Relaxed point defects in K3TaNb2O9 (Cmm2)

Each is one defect in a periodic cell, named by the atoms that it adds and removes. Nearby atoms may have rearranged, and its site needn't be the most stable one. Unless it was free, the lattice is the bulk crystal's, which may come from another functional.

Ta in place of one O atom (K12Nb8O35Ta5, charge +4, atomic moments summing to 0.9 μB), loosely relaxed in r2SCAN:
60
Lattice="-8.4446 -2.8149 4.063 8.4446 -2.8149 4.063 0 5.6297 8.1261" pbc="T T T"
O -1.418 -1.34 2.019
Ta 0.011 -0.08 2.014
K -0.012 -2.782 4.028
O 2.821 -2.722 4.006
O -3.192 -2.472 4.02
O 0.094 0.009 3.98
K -2.626 0.149 4.023
K 0.019 2.782 4.04
K 5.657 -2.806 4.057
K 2.826 -0.027 4.157
Ta -4.747 -1.917 5.094
O -4.46 -3.719 5.944
O -6.58 -1.643 5.92
Nb 2.838 -2.8 6.011
O -1.362 -1.38 6.044
O 1.434 1.372 6.039
O 4.274 -1.428 6.107
O 7.196 -1.32 6.083
Ta 0.051 0.037 6.126
O -1.38 1.426 6.052
O 1.432 -1.415 6.168
Nb 5.72 -0.04 6.214
Nb -2.535 -2.83 6.344
Nb -5.648 0.303 6.315
O 3.131 -3.16 8.095
K 0.153 -2.87 8.14
O -5.585 -0.003 8.128
K -2.791 0.031 8.13
K 2.84 -0.023 8.124
O 5.643 0.038 8.114
O -0.02 0.068 8.069
O 2.831 2.738 8.071
O -2.798 2.825 8.088
K -0.021 2.808 8.092
O -2.756 -2.83 8.168
O -7.171 1.312 9.929
O 1.281 -1.428 9.998
O 1.344 4.16 10.028
O -4.207 -1.434 10.107
O -1.45 -1.331 10.121
O 4.222 -1.333 10.124
Ta -0.097 0.041 10.147
O -4.228 1.413 10.124
O 1.44 1.396 10.136
O 7.022 1.436 10.095
O 4.274 1.533 10.146
Nb -2.883 2.845 10.084
Nb -5.567 -0.128 10.196
Nb 5.727 0.07 10.189
O -1.416 1.485 10.175
Nb 2.763 2.756 10.162
K -6.106 2.318 11.714
O -0.007 0.019 12.089
K -2.861 0.053 12.159
K 2.794 0.068 12.178
O -1.478 1.312 13.985
O 4.197 1.41 13.99
Ta 0.024 -0.022 14.116
O 1.387 1.401 14.151
O -0.065 0.024 16.148

Ta in place of one O atom (K12Nb8O35Ta5, charge +6, atomic moments summing to 0.7 μB), loosely relaxed in r2SCAN:
60
Lattice="-8.4446 -2.8149 4.063 8.4446 -2.8149 4.063 0 5.6297 8.1261" pbc="T T T"
O -1.467 -1.317 2.008
Ta -0.065 -0.133 2.029
O -4.392 -1.529 2.363
K -0.037 -2.791 4.045
K 2.812 -0.035 3.985
O 0.089 0.052 3.973
K -2.52 0.274 4.036
O 2.875 -2.802 4.052
O -2.802 -2.384 4.092
K -0.009 2.784 4.058
Ta -4.594 -1.718 4.374
O -4.369 -3.341 5.708
O -6.245 -1.535 5.672
Nb 2.727 -2.759 5.934
O 4.322 -1.469 6.037
O 1.394 -4.226 6.107
O 1.413 -1.404 6.114
O -1.404 -1.326 6.083
O 7.207 -1.308 6.058
Nb 5.669 -0.103 6.088
O -4.166 1.414 6.133
O 1.436 1.367 6.052
O -1.373 1.465 6.095
Nb -2.557 -2.859 6.226
Ta -0.009 0.056 6.168
Nb -5.688 0.272 6.232
K 0.108 -2.853 8.133
O -2.809 -2.801 8.099
O -5.576 -0.063 8.092
K 2.828 -0.063 8.08
K -2.804 0.014 8.111
O -0.001 0.05 8.105
O 5.617 0.062 8.11
O 2.814 2.62 8.128
K -0.082 2.773 8.089
O 3.191 -2.741 8.15
O -2.89 2.876 8.171
O -7.128 1.321 9.967
Nb -2.862 2.747 10.027
O -4.207 -1.448 10.099
O 1.296 -1.43 10.111
O -1.468 -1.348 10.109
Nb -5.581 -0.173 10.118
Nb 5.667 0.074 10.061
O 7.021 1.426 10.146
Nb 2.674 2.626 10.085
O 1.361 4.142 10.146
Ta -0.161 -0.023 10.196
O 1.414 1.317 10.189
O -4.242 1.402 10.245
O -1.416 1.476 10.184
O 4.267 1.516 10.19
K -6.227 2.097 12.007
O -0.042 0.012 12.137
O 8.373 2.821 12.132
K -2.87 0.026 12.18
K 2.797 0.022 12.243
K 5.644 2.797 12.169
O -1.455 1.326 14.107
Ta 0.04 -0.079 14.165

Ta in place of one K atom (K11Nb8O36Ta5, charge +4), loosely relaxed in r2SCAN:
60
Lattice="-8.4446 -2.8149 4.063 8.4446 -2.8149 4.063 0 5.6297 8.1261" pbc="T T T"
O 1.496 -1.19 1.885
Ta -0.167 -0.034 2.217
O -7.736 -2.717 3.927
O 2.869 -2.695 3.984
K 5.656 -2.824 4.089
O -0.063 -0.071 4.06
K -2.872 -0.022 4.101
K 2.81 -0.004 4.199
Ta -5.888 -2.561 4.935
O -4.429 -1.513 5.904
O 7.088 -1.409 5.982
O 1.382 1.371 6.037
Nb 2.813 -2.881 6.091
O -1.476 -1.395 6.103
O -1.382 1.403 6.061
Nb -2.728 -2.839 6.158
O -6.946 -1.53 6.163
O 1.396 -1.446 6.182
O 4.195 -1.445 6.206
Ta 0.04 -0.015 6.213
Nb 5.579 0.013 6.198
Nb -5.586 0.196 6.216
O 2.688 -3.504 8.037
O -2.947 -2.892 8.02
O -5.573 0.024 8.048
O -2.834 2.779 8.033
K -0.014 -2.845 8.145
K -8.424 -0.019 8.104
K -2.825 -0.018 8.137
O 0 0.022 8.103
K 2.823 0.034 8.138
O 5.691 0.032 8.069
O 2.718 2.825 8.052
K 0.01 2.838 8.156
O 1.39 -1.421 10.033
O 4.234 -1.377 10.013
O -7.03 1.385 9.964
O -1.359 4.207 10.024
O -4.223 -1.414 10.124
O -1.41 -1.408 10.075
O -4.241 1.402 10.146
O -1.406 1.392 10.103
O 1.397 1.456 10.146
O 4.274 1.535 10.1
Ta -0.096 -0.003 10.189
Nb 5.79 0.029 10.242
O 7.117 1.454 10.223
Nb 2.817 2.728 10.207
Nb -2.891 2.774 10.235
Nb -5.663 -0.001 10.252
O -0.018 -0.039 12.122
O -2.782 2.872 12.098
K -2.824 0.017 12.191
K 2.859 0.022 12.153
K -0.024 2.808 12.16
O -4.524 1.707 13.74
O 1.385 1.44 13.891
O 4.253 1.413 14.068
Ta 0.135 0.001 14.163
O -1.435 1.348 14.234

Nb in place of one O atom (K12Nb9O35Ta4, charge +1), loosely relaxed in r2SCAN:
60
Lattice="-8.4446 -2.8149 4.063 8.4446 -2.8149 4.063 0 5.6297 8.1261" pbc="T T T"
O -1.411 -1.327 2.011
Ta 0.023 -0.021 2.044
K 0.001 -2.786 4.041
O 2.813 -2.751 4.023
O -3.028 -2.538 4.04
O 0.074 0.01 3.997
K -2.659 0.152 4.037
K 5.649 -2.797 4.076
K 2.838 -0.039 4.149
Nb -4.748 -1.912 5.061
O -4.445 -3.864 5.914
O -6.709 -1.658 5.927
O 1.439 1.359 6.022
Nb 2.835 -2.802 6.07
O -1.325 -1.388 6.085
O 4.302 -1.414 6.1
O 7.19 -1.321 6.079
Ta 0.044 0.051 6.146
O -1.37 1.419 6.07
O 1.436 -1.401 6.162
Nb 5.685 0.001 6.196
Nb -2.619 -2.777 6.295
Nb -5.584 0.208 6.289
O 3.035 -3.05 8.092
K 0.117 -2.853 8.139
O -5.533 -0.064 8.135
K -8.426 -0.014 8.099
K 2.844 -0.009 8.145
O 5.666 0.038 8.13
O -0.01 0.075 8.071
O 2.795 2.72 8.058
K -0.026 2.812 8.114
O -2.779 2.851 8.109
O -2.783 -2.796 8.153
K -2.762 0.056 8.174
O -7.146 1.304 9.939
O 1.303 -1.44 9.98
O 1.311 4.145 10.047
O -4.197 -1.429 10.145
O -1.431 -1.328 10.113
O -4.229 1.414 10.137
O 1.44 1.379 10.128
O 7.04 1.434 10.105
O 4.288 1.556 10.146
Nb -2.825 2.843 10.146
O 4.216 -1.276 10.186
Nb -5.591 -0.074 10.185
Ta 0.001 0.016 10.168
Nb 5.685 0.068 10.202
O -1.396 1.474 10.184
Nb 2.799 2.825 10.186
K -6.126 2.311 11.777
O 0.011 -0.006 12.097
K -2.855 0.052 12.155
K 2.815 0.052 12.191
O -1.483 1.326 13.979
Ta -0.032 0.005 14.139
O 4.196 1.405 14.071
O 1.378 1.389 14.161
O -0.088 0.025 16.142

Nb in place of one O atom (K12Nb9O35Ta4, charge +3), loosely relaxed in r2SCAN:
60
Lattice="-8.4446 -2.8149 4.063 8.4446 -2.8149 4.063 0 5.6297 8.1261" pbc="T T T"
O -1.409 -1.33 2.012
Ta 0.019 -0.054 2.022
K -0.006 -2.78 4.038
O 2.822 -2.735 4.008
O -3.119 -2.505 4.005
O 0.087 0.01 3.99
K -2.639 0.144 4.031
K 0.022 2.79 4.049
K 5.652 -2.804 4.072
K 2.827 -0.031 4.17
Nb -4.739 -1.927 5.112
O -4.427 -3.794 5.969
O -6.638 -1.607 5.954
O 1.434 1.37 6.047
Nb 2.844 -2.805 6.073
O -1.379 -1.364 6.052
O 4.28 -1.419 6.103
O 7.193 -1.316 6.09
Ta 0.043 0.039 6.13
O -1.371 1.428 6.055
O 1.428 -1.415 6.167
Nb 5.709 -0.021 6.222
Nb -5.64 0.268 6.322
Nb -2.559 -2.828 6.351
O 3.085 -3.108 8.071
K 0.135 -2.862 8.143
O -5.565 -0.014 8.144
K 2.843 -0.016 8.141
O 5.647 0.036 8.12
O -0.023 0.073 8.07
O -2.799 2.826 8.09
K -0.017 2.814 8.108
O 2.823 2.75 8.075
O -2.77 -2.808 8.183
K -2.784 0.039 8.155
O -7.156 1.314 9.947
O 1.278 -1.423 9.979
O 1.351 4.176 10.038
O -4.209 -1.428 10.131
O 4.251 -1.367 10.121
O -1.446 -1.322 10.132
O -4.226 1.416 10.135
O 1.436 1.409 10.137
O 7.034 1.423 10.105
O 4.273 1.52 10.146
Nb -2.86 2.841 10.138
Nb -5.579 -0.108 10.209
Ta -0.059 0.03 10.152
Nb 5.717 0.066 10.218
O -1.408 1.485 10.179
Nb 2.78 2.781 10.195
K -6.102 2.347 11.738
O 0.01 0.008 12.091
K -2.86 0.048 12.166
K 2.807 0.06 12.19
O -1.474 1.297 13.976
O 4.202 1.413 14.009
Ta 0.009 -0.009 14.123
O 1.384 1.4 14.151
O -0.067 0.033 16.153

Nb in place of one O atom (K12Nb9O35Ta4, charge +5), loosely relaxed in r2SCAN:
60
Lattice="-8.4446 -2.8149 4.063 8.4446 -2.8149 4.063 0 5.6297 8.1261" pbc="T T T"
O -1.427 -1.315 2.016
Ta -0.031 -0.104 2.039
O -4.289 -1.428 2.287
K -0.04 -2.792 4.047
O 2.889 -2.792 4.044
K 2.816 -0.037 4.006
O 0.089 0.065 3.973
K -2.565 0.23 4.034
O -2.839 -2.438 4.097
K -0.001 2.79 4.055
Nb -4.642 -1.751 4.399
O -4.384 -3.482 5.746
O -6.403 -1.563 5.723
Nb 2.745 -2.783 5.939
O 4.303 -1.425 6.048
O 1.443 1.371 6.048
O 1.413 -1.404 6.104
O -1.402 -1.321 6.071
O 7.197 -1.307 6.059
Nb 5.67 -0.088 6.102
O -4.164 1.421 6.116
O -1.364 1.47 6.083
Nb -2.611 -2.844 6.228
Ta -0.003 0.034 6.168
Nb -5.663 0.2 6.229
O -2.817 -2.777 8.107
K 0.104 -2.849 8.126
O 3.083 -2.777 8.124
O -5.558 -0.063 8.099
K 2.829 -0.071 8.093
K -2.79 0.024 8.118
O 0.006 0.056 8.095
O 5.624 0.059 8.108
O 2.82 2.624 8.124
K -0.077 2.771 8.097
O -2.871 2.873 8.16
O -7.134 1.327 9.97
Nb -2.853 2.769 10.031
O -4.191 -1.417 10.109
O 1.326 -1.429 10.085
O -1.447 -1.345 10.112
Nb -5.585 -0.16 10.128
Nb 5.664 0.049 10.071
O 7.016 1.433 10.136
Nb 2.705 2.653 10.093
Ta -0.12 -0.032 10.199
O 1.432 1.337 10.188
O -4.255 1.439 10.243
O -1.407 1.474 10.178
O 4.279 1.518 10.186
O 1.352 4.134 10.155
K -6.243 2.096 12.017
O -0.03 0.014 12.133
K -2.86 0.041 12.178
K 2.803 0.009 12.228
K 5.648 2.803 12.183
O -1.447 1.36 14.096
Ta 0.015 -0.071 14.172
O 1.415 1.391 14.222
O -0.084 0.01 16.178

Nb in place of one O atom (K12Nb9O35Ta4, charge +7), loosely relaxed in r2SCAN:
60
Lattice="-8.4446 -2.8149 4.063 8.4446 -2.8149 4.063 0 5.6297 8.1261" pbc="T T T"
Ta -0.118 -0.064 2.067
O -4.276 -1.45 2.316
K 0.015 -2.759 4.039
O -2.555 -2.348 4.048
O -0.011 0.031 4.032
K 2.806 0.009 4.012
K -2.561 0.345 4.013
K 5.615 -2.777 4.06
O 2.902 -2.737 4.05
Nb -4.317 -1.848 4.276
O -4.332 -3.451 5.562
Nb 2.773 -2.678 5.941
O -3.95 -0.918 5.957
O 1.426 1.45 6.011
O 1.411 -4.172 6.078
O -6.979 -1.46 6.072
O 4.273 -1.396 6.125
O 1.447 -1.337 6.104
O 7.091 -1.306 6.087
Nb 5.645 0.003 6.139
Ta -0.002 0.09 6.146
O -1.467 1.453 6.092
O -1.285 -1.388 6.18
Nb -5.852 -0.034 6.199
Nb -2.559 -2.802 6.314
O -2.961 2.765 8.047
O -0.14 -5.571 8.069
K 0.095 -2.804 8.142
K -2.769 0.002 8.135
K 2.811 0.004 8.084
O -5.492 0.104 8.067
O 0.036 0.09 8.106
O 5.561 0.073 8.148
K -0.023 2.82 8.061
O 2.792 2.763 8.114
O 3.003 -2.937 8.202
O -2.872 -2.82 8.15
Nb -2.781 2.74 9.915
O -7.117 1.405 10.012
O -1.503 4.291 10.031
O -1.381 -1.366 10.117
O -4.201 -1.338 10.119
O 1.502 -1.313 10.097
Nb -5.6 -0.047 10.128
Nb 5.777 0.239 10.078
O -1.398 1.451 10.115
O 7.042 1.503 10.121
Nb 2.671 2.727 10.064
Ta -0.061 -0.017 10.164
O 1.396 1.432 10.172
O 4.208 1.451 10.17
O 1.346 4.213 10.156
O -4.249 1.532 10.326
O -0.019 0.062 12.123
K -6.284 2.347 12.059
K -0.004 -2.786 12.187
K -2.844 0.119 12.168
K 2.786 0.06 12.201
Ta 0.096 0.07 14.148
O -1.474 1.372 14.16

Nb in place of one O atom (K12Nb9O35Ta4, charge -1), loosely relaxed in r2SCAN:
60
Lattice="-8.4446 -2.8149 4.063 8.4446 -2.8149 4.063 0 5.6297 8.1261" pbc="T T T"
O -1.404 -1.335 2
Ta 0.01 -0.001 2.023
K -0.009 -2.784 4.031
O 2.794 -2.751 4.012
K 5.623 -2.77 4.044
O -2.955 -2.549 4.036
O 0.063 0.012 3.989
K -2.671 0.145 4.011
K 2.832 -0.043 4.128
Nb -4.762 -1.955 5.062
O -6.765 -1.689 5.916
O -4.384 -3.975 5.969
O 1.467 1.34 6.017
Nb 2.822 -2.838 6.059
O -1.261 -1.389 6.094
O 1.458 -1.403 6.145
O 4.304 -1.415 6.072
O 7.18 -1.329 6.079
Ta 0.037 0.039 6.126
Nb 5.653 0.019 6.146
O -1.339 1.424 6.058
Nb -5.502 0.101 6.209
Nb -2.694 -2.705 6.255
O 3.007 -2.945 8.081
K 0.078 -2.837 8.121
O -5.536 -0.032 8.141
K 2.846 -0.029 8.131
O 5.658 0.031 8.12
O 0.012 0.073 8.074
O 2.773 2.738 8.08
K -0.04 2.812 8.101
O -2.766 2.854 8.095
O -2.789 -2.764 8.176
K -2.747 0.068 8.176
O -7.166 1.292 9.941
O 1.311 -1.458 10.033
O 1.292 4.13 10.047
O -1.419 -1.335 10.12
Nb -5.635 -0.04 10.115
O -4.242 1.428 10.147
O 1.453 1.351 10.138
O 7.047 1.431 10.075
O 4.285 1.528 10.145
Nb 2.795 2.843 10.126
O -4.187 -1.398 10.177
O 4.26 -1.304 10.178
Ta 0.037 -0.017 10.154
Nb 5.655 0.06 10.176
O -1.397 1.465 10.17
Nb -2.817 2.831 10.152
K -6.175 2.324 11.769
K 0.015 -2.822 12.135
O 0.003 0.01 12.1
K -2.866 0.059 12.149
K 2.816 0.02 12.157
O -1.467 1.351 14.01
Ta -0.096 0.036 14.127
O 4.216 1.41 14.057
O 1.389 1.375 14.153
O -0.122 0.034 16.128

Nb in place of one O atom (K12Nb9O35Ta4, charge -3), loosely relaxed in r2SCAN:
60
Lattice="-8.4446 -2.8149 4.063 8.4446 -2.8149 4.063 0 5.6297 8.1261" pbc="T T T"
O 4.139 -1.374 2.028
O -1.446 -1.338 1.967
Ta 0.024 -0.019 2.062
O 0.04 -0.028 4.018
K -2.711 0.103 3.973
K 0.004 -2.81 4.058
K 2.797 -0.051 4.156
Nb -4.522 -1.677 5.624
O -7.064 -1.469 6.033
Nb 5.666 -0.014 6.043
O -1.367 1.402 6.016
Nb -2.728 -2.833 6.081
Nb 2.822 -2.834 6.06
O -1.269 -1.401 6.07
O 1.459 -1.37 6.093
O 4.267 -1.423 6.056
O 7.095 -1.386 6.092
Ta 0.012 -0.008 6.147
Nb -5.673 0.099 6.097
O 1.411 1.392 6.05
O 4.216 1.387 6.072
O 2.878 -2.871 8.027
K 0.04 -2.82 8.114
K -2.802 0.028 8.119
O -0.017 0.047 8.077
K 2.835 0.009 8.114
O 5.657 0.019 8.101
O -2.757 2.822 8.051
K 0.002 2.814 8.096
O 2.792 2.809 8.092
O -2.738 -2.809 8.168
O -5.658 0.035 8.153
O -1.429 -1.335 10.135
O 1.327 -1.302 10.066
Nb -5.615 -0.038 10.087
Nb 5.634 -0.004 10.125
O -7.059 1.383 10.07
O -4.212 1.398 10.099
O 1.378 1.411 10.133
O 7.058 1.434 10.093
O -1.389 1.458 10.084
O 4.238 1.461 10.122
Nb -2.818 2.84 10.122
Nb 2.817 2.822 10.118
O 1.343 4.193 10.091
O 4.243 -1.311 10.151
Ta -0.015 0.036 10.2
K -5.801 2.592 11.859
O -0.014 0.018 12.134
K 2.82 0.016 12.144
O 2.766 2.845 12.14
K 5.628 2.83 12.143
O -2.837 2.85 12.078
K 0.011 -2.811 12.163
K -2.837 0.014 12.17
O 4.217 1.403 14.078
Ta -0.006 -0.024 14.232
O -1.295 1.376 14.181
O 1.426 1.377 14.161
O 0.003 -0.019 16.194

Nb in place of one O atom (K12Nb9O35Ta4, charge +2, atomic moments summing to 0.9 μB), loosely relaxed in r2SCAN:
60
Lattice="-8.4446 -2.8149 4.063 8.4446 -2.8149 4.063 0 5.6297 8.1261" pbc="T T T"
O -1.41 -1.332 2.016
Ta 0.036 -0.029 2.026
K 0.001 -2.781 4.037
O 2.807 -2.748 4.019
O -3.106 -2.573 4.014
O 0.078 0.005 3.999
K -2.666 0.112 4.042
K 5.648 -2.796 4.077
K 2.834 -0.034 4.17
Nb -4.785 -1.981 5.159
O -4.415 -3.897 5.978
O -6.736 -1.592 5.974
O 1.436 1.372 6.03
Nb 2.845 -2.807 6.1
O -1.345 -1.374 6.063
O 4.286 -1.418 6.108
O 7.179 -1.327 6.086
Ta 0.054 0.043 6.129
O -1.372 1.422 6.057
O 4.235 1.385 6.077
O 1.438 -1.403 6.171
Nb 5.706 -0.011 6.216
Nb -2.594 -2.787 6.327
Nb -5.595 0.237 6.298
O 3.033 -3.121 8.084
K 0.127 -2.855 8.145
K -8.415 -0.021 8.097
O -5.547 -0.034 8.13
K 2.846 -0.001 8.144
O 5.66 0.032 8.122
O -0.015 0.077 8.066
O -2.789 2.833 8.092
K -0.007 2.825 8.111
O 2.804 2.765 8.06
O -2.776 -2.795 8.173
K -2.769 0.051 8.167
O -7.158 1.311 9.935
O 1.29 -1.431 9.983
O 1.345 4.18 10.037
O -1.438 -1.324 10.124
O 4.229 -1.308 10.127
O -4.224 1.406 10.111
O 1.435 1.406 10.127
O 7.028 1.432 10.103
O 4.275 1.533 10.142
Nb -5.575 -0.085 10.2
Ta -0.018 0.022 10.15
Nb 5.719 0.061 10.225
O -1.402 1.478 10.177
Nb -2.827 2.849 10.17
Nb 2.805 2.807 10.204
K -6.069 2.398 11.672
O 0.01 0.004 12.084
K -2.857 0.052 12.163
K 2.814 0.056 12.182
O -1.483 1.314 13.982
O 4.198 1.406 14.033
Ta -0.018 0.009 14.12
O 1.37 1.409 14.14
O -0.064 0.029 16.147

Nb in place of one O atom (K12Nb9O35Ta4, charge +4, atomic moments summing to 0.9 μB), loosely relaxed in r2SCAN:
60
Lattice="-8.4446 -2.8149 4.063 8.4446 -2.8149 4.063 0 5.6297 8.1261" pbc="T T T"
O -1.408 -1.3 2.008
Ta 0.006 -0.079 2.042
O -4.31 -1.438 2.33
K -0.024 -2.791 4.047
K 2.825 -0.048 4.041
O 0.099 0.07 3.977
K -2.564 0.195 4.033
O 2.899 -2.789 4.07
K 5.656 -2.815 4.07
O -2.815 -2.56 4.053
K -0.004 2.792 4.067
Nb -4.646 -1.72 4.539
O -4.407 -3.52 5.798
O -6.514 -1.584 5.767
Nb 2.763 -2.812 5.98
O 1.41 -1.4 6.108
O 4.309 -1.429 6.061
O -1.413 -1.301 6.062
O 7.202 -1.301 6.066
Nb 5.67 -0.084 6.143
O 1.437 1.383 6.062
O -1.37 1.475 6.088
Nb -2.621 -2.835 6.234
Ta 0.021 0.017 6.168
Nb -5.663 0.184 6.221
O -4.174 1.43 6.161
O -2.801 -2.771 8.116
K 0.089 -2.849 8.12
O 3.026 -2.729 8.127
O -5.569 -0.069 8.11
K 2.835 -0.054 8.108
K -2.782 0.029 8.139
O 5.624 0.042 8.123
O 0 0.06 8.087
O 2.829 2.65 8.133
K -0.058 2.776 8.111
O -2.859 2.901 8.17
O 1.308 -1.426 10.045
O -7.137 1.332 9.977
O -4.199 -1.425 10.124
O -1.451 -1.334 10.125
Nb -5.581 -0.147 10.115
Nb 5.676 0.032 10.142
O 7.013 1.442 10.133
Nb 2.731 2.674 10.096
Nb -2.835 2.777 10.103
O 1.36 4.144 10.142
Ta -0.097 -0.036 10.202
O -4.241 1.416 10.203
O 1.44 1.354 10.188
O -1.4 1.477 10.162
O 4.282 1.527 10.19
K -6.177 2.151 11.964
O -0.023 0.012 12.129
K -2.855 0.037 12.186
K 2.811 0.015 12.237
O -1.441 1.36 14.089
Ta 0.005 -0.062 14.182
O 1.391 1.403 14.205
O -0.068 0.009 16.169

Nb in place of one O atom (K12Nb9O35Ta4, charge +6, atomic moments summing to 0.9 μB), loosely relaxed in r2SCAN:
60
Lattice="-8.4446 -2.8149 4.063 8.4446 -2.8149 4.063 0 5.6297 8.1261" pbc="T T T"
Ta -0.111 -0.053 2.069
O -4.248 -1.435 2.333
K 0.022 -2.757 4.039
O -2.573 -2.518 3.981
O -0.004 0.025 4.03
K 2.812 0.009 4.021
K -2.574 0.312 3.998
K 5.622 -2.771 4.054
O 2.91 -2.744 4.063
Nb -4.313 -1.876 4.384
O -4.365 -3.54 5.652
Nb 2.803 -2.697 5.962
O -3.967 -0.869 6.02
O 1.423 1.44 6.008
O 1.416 -4.179 6.078
O -6.997 -1.458 6.067
O -1.298 -1.381 6.129
O 1.452 -1.354 6.116
O 4.275 -1.388 6.123
O 7.094 -1.311 6.087
Nb 5.648 0.018 6.112
Ta 0.004 0.077 6.146
O -1.464 1.447 6.089
Nb -5.864 -0.022 6.183
Nb -2.585 -2.796 6.277
O -2.961 2.787 8.049
O -0.125 -5.574 8.058
K 0.08 -2.795 8.131
K -2.769 0.02 8.146
K 2.816 0.018 8.078
O -5.518 0.109 8.07
O 0.033 0.081 8.1
K -0.027 2.822 8.064
O 2.79 2.774 8.108
O 3.005 -2.92 8.224
O -2.845 -2.813 8.154
O 5.561 0.055 8.153
Nb -2.805 2.77 9.948
O -7.125 1.4 10.017
O -1.482 4.294 10.019
O -1.374 -1.356 10.13
O -4.207 -1.343 10.121
O 1.502 -1.287 10.093
Nb -5.611 -0.034 10.108
Nb 5.777 0.228 10.079
O -1.399 1.457 10.094
O 7.046 1.495 10.109
Nb 2.693 2.758 10.058
O 1.348 4.223 10.149
Ta -0.061 0.015 10.17
O 1.401 1.459 10.165
O 4.211 1.462 10.159
O -4.258 1.503 10.279
K -6.258 2.369 12.035
O -0.012 0.069 12.12
K -0.011 -2.783 12.184
K -2.844 0.123 12.159
K 2.783 0.072 12.198
Ta 0.08 0.086 14.16
O -1.461 1.366 14.164

Nb in place of one K atom (K11Nb9O36Ta4, charge +4), loosely relaxed in r2SCAN:
60
Lattice="-8.4446 -2.8149 4.063 8.4446 -2.8149 4.063 0 5.6297 8.1261" pbc="T T T"
O 1.508 -1.204 1.882
Ta -0.163 -0.029 2.181
O -7.821 -2.716 3.967
O 2.862 -2.707 3.984
O -0.048 -0.063 4.035
K 5.643 -2.824 4.082
K -2.862 -0.02 4.096
K 2.809 -0.009 4.193
Nb -5.857 -2.591 4.934
O -4.417 -1.518 5.901
O 7.082 -1.405 5.979
O 1.384 1.38 6.032
Nb 2.812 -2.881 6.111
O -1.469 -1.391 6.092
O -1.383 1.403 6.05
Nb -2.714 -2.84 6.161
O -6.936 -1.533 6.157
O 1.396 -1.438 6.167
O 4.196 -1.441 6.2
Ta 0.042 -0.014 6.201
Nb 5.577 0.01 6.197
Nb -5.595 0.197 6.202
O -2.94 -2.882 8.02
O -5.579 0.02 8.039
O -2.833 2.777 8.034
O 2.689 -3.439 8.056
K -0.011 -2.835 8.143
K -8.423 -0.019 8.107
K -2.826 -0.018 8.133
O -0.002 0.023 8.094
K 2.818 0.031 8.135
O 5.686 0.033 8.067
O 2.729 2.829 8.053
K 0.013 2.829 8.151
O 1.388 -1.416 10.037
O 4.235 -1.383 10.011
O -7.026 1.396 9.987
O -1.362 4.211 10.018
O -4.225 -1.41 10.121
O -1.412 -1.405 10.076
O -4.238 1.404 10.14
O -1.407 1.397 10.106
O 1.394 1.45 10.143
O 4.273 1.52 10.1
Ta -0.1 -0.004 10.19
Nb 5.786 0.024 10.242
O 7.113 1.451 10.222
Nb 2.816 2.712 10.213
Nb -2.889 2.773 10.234
Nb -5.658 -0.004 10.25
O -0.017 -0.036 12.126
O -2.791 2.87 12.1
K -2.822 0.014 12.194
K 2.854 0.019 12.162
K -0.018 2.813 12.161
O -4.499 1.685 13.771
O 1.383 1.438 13.923
O 4.247 1.414 14.08
Ta 0.128 -0.005 14.177
O -1.435 1.351 14.234

Nb in place of one K atom (K11Nb9O36Ta4, charge +3, atomic moments summing to 0.9 μB), loosely relaxed in r2SCAN:
60
Lattice="-8.4446 -2.8149 4.063 8.4446 -2.8149 4.063 0 5.6297 8.1261" pbc="T T T"
O 1.516 -1.231 1.879
Ta -0.116 -0.01 2.155
O -7.989 -2.752 3.993
O 2.854 -2.726 3.987
O -0.015 -0.05 4.028
K 5.639 -2.822 4.074
K -2.84 -0.017 4.091
K 2.807 -0.001 4.152
Nb -5.783 -2.658 4.884
O -4.382 -1.526 5.925
O 7.064 -1.414 5.998
O -1.384 1.403 6.042
O 1.396 1.388 6.043
O -6.972 -1.495 6.067
O -1.454 -1.391 6.076
Nb 2.807 -2.884 6.15
Nb -2.716 -2.837 6.176
O 1.401 -1.434 6.154
O 4.193 -1.436 6.185
Ta 0.046 -0.008 6.186
Nb 5.581 0.008 6.188
Nb -5.62 0.155 6.186
O -2.908 -2.869 8.044
O -5.598 0.003 8.038
O -2.829 2.782 8.031
O 2.748 2.881 8.049
O 2.736 -3.355 8.066
K -8.429 -0.018 8.11
K -2.824 -0.015 8.127
O -0.008 0.019 8.077
K 2.815 0.034 8.141
O 5.674 0.028 8.068
K 0.012 2.82 8.149
K -0.004 -2.829 8.153
O 1.395 -1.399 10.045
O 4.229 -1.403 10.022
O -7.038 1.399 9.989
O -1.357 4.215 10.037
O -4.23 -1.408 10.125
O -1.414 -1.404 10.082
O -4.223 1.402 10.101
O -1.409 1.407 10.11
O 1.387 1.451 10.129
O 4.259 1.495 10.096
Nb -5.652 0.02 10.241
Ta -0.088 0 10.206
Nb 5.761 0.013 10.23
O 7.095 1.442 10.198
Nb 2.813 2.719 10.228
Nb -2.88 2.79 10.222
O -0.021 -0.028 12.114
O -2.842 2.866 12.103
K -2.822 0.016 12.2
K 2.839 0.014 12.169
K -0.019 2.818 12.175
O -4.425 1.62 13.863
O 1.377 1.433 13.959
O 4.253 1.421 14.07
Ta 0.111 -0.003 14.24
O -1.434 1.356 14.226
